Relaxed crystal structures

Hf2GeO6 (C2/c), relaxed in PBE0:
{"group": "C2/c", "cell": {"a": 11.43, "b": 4.893, "c": 7.628, "beta": 113.85}, "sites": [["Ge", "4e", 0, -0.0385, 0.25], ["Hf", "8f", 0.1695, 0.4962, 0.5675], ["O", "8f", 0.9954, 0.7315, 0.0681], ["O", "8f", 0.8664, 0.1795, 0.145], ["O", "8f", 0.7777, 0.6577, 0.1626]]}

ZrO2 (P42/nmc), relaxed in PBE0:
{"group": "P4_2/nmc", "origin": 1, "cell": {"a": 3.589, "c": 5.201}, "sites": [["Zr", "2a", 0, 0, 0], ["O", "4d", 0, 0.5, 0.1981]]}

Ce2ZrO6 (C2/c), relaxed in r2SCAN:
{"group": "C2/c", "cell": {"a": 11.914, "b": 5.324, "c": 7.609, "beta": 108.84}, "sites": [["Zr", "4e", 0, -0.0124, 0.25], ["Ce", "8f", 0.1647, 0.5018, 0.5815], ["O", "8f", 0.9953, 0.7619, 0.019], ["O", "8f", 0.8498, 0.2361, 0.1672], ["O", "8f", 0.8292, 0.748, 0.1728]]}

Ce2ZrO6 (P21/m), relaxed in r2SCAN:
{"group": "P2_1/m", "cell": {"a": 6.593, "b": 3.772, "c": 9.184, "beta": 89.72}, "sites": [["Ce", "2e", 0.0819, 0.25, 0.1739], ["Ce", "2e", 0.4177, 0.25, 0.8248], ["Zr", "2e", 0.7465, 0.25, 0.5051], ["O", "2e", 0.0931, 0.25, 0.9173], ["O", "2e", 0.1111, 0.25, 0.4411], ["O", "2e", 0.4245, 0.25, 0.0925], ["O", "2e", 0.4444, 0.25, 0.5831], ["O", "2e", 0.7629, 0.25, 0.2734], ["O", "2e", 0.7663, 0.25, 0.7429]]}

Ce2ZrO6 (C2/c), relaxed in r2SCAN:
{"group": "C2/c", "cell": {"a": 15.985, "b": 5.383, "c": 5.386, "beta": 91.4}, "sites": [["Ce", "8f", 0.1646, 0.2466, 0.2435], ["Zr", "4e", 0, 0.7332, 0.25], ["O", "8f", 0.0814, 0.0418, 0.9442], ["O", "8f", 0.0794, 0.4629, 0.5247], ["O", "8f", 0.2495, 0.4997, 0.4901]]}
